Relaxed structures from a DFT study of Co on Zn's site in ZnO (P63mc)

They can include metastable forms, forms that only their symmetry keeps from distorting, and reference structures, such as a clean host or a free molecule. Many lattices were held, and may come from another functional. Learned potentials proposed many of the starting structures, and made any amorphous part.

A supercell with the defect (1 Co, 70 O and 69 Zn atoms, charge +1, net moment 4 μB), relaxed in HSE06:
140
Lattice="0 11.2078 -5.2115 8.0885 -8.4059 -5.2115 -8.0885 -8.4059 -5.2115" pbc="T T T"
O 0 -3.733 -13.66
O 0.092 -9.368 -13.643
Zn 0.006 -7.443 -13.024
Zn -1.614 -4.673 -13.035
Zn 1.618 -4.661 -13.032
Zn -3.23 -1.87 -13.031
Zn 0.001 -1.867 -13.029
Zn 3.235 -1.867 -13.029
O 1.619 -10.292 -11.163
O 0 -13.071 -11.054
O -1.606 -10.275 -11.063
O 0.009 -7.482 -11.056
O 3.227 -7.483 -11.057
O -1.613 -4.676 -11.055
O 1.618 -4.673 -11.055
O 0.002 -1.868 -11.052
O 3.233 -1.868 -11.053
O -1.614 0.937 -11.054
O 4.848 0.937 -11.054
O -3.229 -7.474 -11.05
O -3.236 -1.867 -11.04
O -4.852 0.932 -11.045
O 1.618 0.934 -11.043
Zn -4.85 -0.931 -10.464
Zn -0.003 -14.947 -10.425
Zn 1.618 -12.173 -10.415
Zn -1.624 -12.143 -10.418
Zn -0.011 -9.337 -10.424
Zn -1.613 -6.54 -10.423
Zn 1.618 -6.531 -10.415
Zn -3.224 -3.742 -10.433
Zn 0.003 -3.736 -10.425
Zn 3.233 -3.735 -10.425
Zn -1.61 -0.929 -10.431
Zn 1.618 -0.935 -10.419
Zn 4.845 -0.929 -10.431
Zn -6.471 1.877 -10.435
Zn -3.229 1.872 -10.432
Zn 0.001 1.871 -10.416
Zn 3.234 1.871 -10.416
Zn 6.464 1.873 -10.432
O 1.618 -12.132 -8.458
O 0.012 -9.343 -8.464
O 3.224 -9.343 -8.464
O -6.471 1.869 -8.453
O -1.616 -12.139 -8.444
O -3.231 -9.338 -8.446
O -4.859 -6.527 -8.446
O -1.616 -6.537 -8.446
O 1.618 -6.535 -8.443
O 4.852 -6.537 -8.447
O -6.473 -3.66 -8.392
O -3.241 -3.729 -8.449
O -0.001 -3.732 -8.447
O 3.237 -3.732 -8.446
O 6.476 -3.729 -8.45
O -4.947 -0.961 -8.428
O -1.639 -0.933 -8.448
O 1.617 -0.935 -8.441
O 4.874 -0.932 -8.448
O -3.245 1.854 -8.449
O -0.002 1.867 -8.437
O 3.238 1.868 -8.437
O 6.48 1.855 -8.449
O -4.853 4.673 -8.448
O -1.619 4.666 -8.439
O 1.618 4.667 -8.435
O 4.855 4.666 -8.44
Zn -4.85 -10.271 -7.823
Zn -1.613 -10.27 -7.819
Zn 1.618 -10.273 -7.8
Zn 4.848 -10.27 -7.82
Zn -3.233 -7.471 -7.821
Zn 0.002 -7.472 -7.816
Zn 3.233 -7.471 -7.816
Zn -4.822 -4.686 -7.809
Zn -1.611 -4.67 -7.818
Zn 1.618 -4.665 -7.813
Zn 4.846 -4.671 -7.819
Co -6.471 -1.88 -7.84
Zn -3.226 -1.876 -7.819
Zn -0.004 -1.866 -7.819
Zn 3.239 -1.865 -7.82
Zn 6.46 -1.877 -7.819
Zn -1.618 0.936 -7.816
Zn 1.618 0.933 -7.816
Zn 4.853 0.937 -7.816
Zn -4.86 0.962 -7.813
Zn -3.239 3.732 -7.824
Zn -0.002 3.735 -7.814
Zn 3.237 3.735 -7.814
Zn -1.623 6.535 -7.819
Zn 1.618 6.537 -7.829
O -3.248 -1.869 -5.851
O -6.471 -7.467 -5.843
O -3.235 -7.47 -5.842
O 0.001 -7.473 -5.839
O 3.235 -7.473 -5.839
O 6.471 -7.469 -5.842
O -4.853 -4.665 -5.843
O -1.62 -4.67 -5.839
O 1.618 -4.67 -5.833
O 4.855 -4.67 -5.84
O -0.006 -1.869 -5.84
O 3.241 -1.869 -5.839
O -1.624 0.931 -5.838
O 1.618 0.93 -5.836
O -3.24 3.73 -5.843
O 0.004 3.736 -5.821
O 3.232 3.737 -5.821
O -1.617 6.539 -5.828
O 1.618 6.532 -5.828
O -0.001 9.339 -5.833
Zn -0.004 7.475 -5.253
Zn -4.85 -6.541 -5.213
Zn -1.615 -6.538 -5.211
Zn 1.618 -6.539 -5.209
Zn 4.85 -6.538 -5.212
Zn -3.228 -3.738 -5.206
Zn 0 -3.737 -5.209
Zn 3.236 -3.737 -5.21
Zn -4.843 -0.931 -5.212
Zn -1.619 -0.936 -5.214
Zn 1.618 -0.941 -5.216
Zn 4.855 -0.936 -5.214
Zn -3.24 1.866 -5.212
Zn -0.002 1.857 -5.218
Zn 3.238 1.857 -5.218
Zn -1.629 4.664 -5.221
Zn 1.618 4.664 -5.24
O -3.237 -3.733 -3.232
O -0.003 -3.737 -3.224
O 3.238 -3.737 -3.225
O -1.622 -0.932 -3.235
O 1.617 -0.935 -3.232
O 0.006 1.879 -3.235
Zn -0.003 -1.865 -2.612
Zn -1.619 0.935 -2.61
Zn 1.618 0.929 -2.61
Zn -0.03 3.72 -2.598
